Relaxed point defects in TiScC2 (I41/amd)

Each is one defect in a periodic cell, named by the atoms that it adds and removes. Nearby atoms may have rearranged, and its site needn't be the most stable one. Unless it was free, the lattice is the bulk crystal's, which may come from another functional.

One interstitial H atom (C8HSc4Ti4), relaxed in r2SCAN with the lattice free:
17
Lattice="2.2514 -2.2389 -4.4998 -2.2634 2.2555 -4.5142 4.5353 4.5149 -0.0023" pbc="T T T"
H 2.874 1.718 -7.344
C 4.5 4.53 -6.864
Sc 2.205 -0.003 -6.739
C 2.178 2.292 -6.673
Sc 4.47 0.059 -4.572
C -0.029 2.292 -4.612
C 4.509 2.292 -4.613
Ti 2.226 2.292 -4.495
Ti 6.764 2.288 -4.501
Sc 4.5 4.546 -4.515
C 2.222 0.03 -4.418
C 2.244 4.526 -4.429
C 2.236 2.265 -2.362
Ti 2.212 0.026 -2.271
Sc 4.503 2.282 -2.267
C 4.502 4.526 -2.17
Ti 2.343 4.563 -2.248
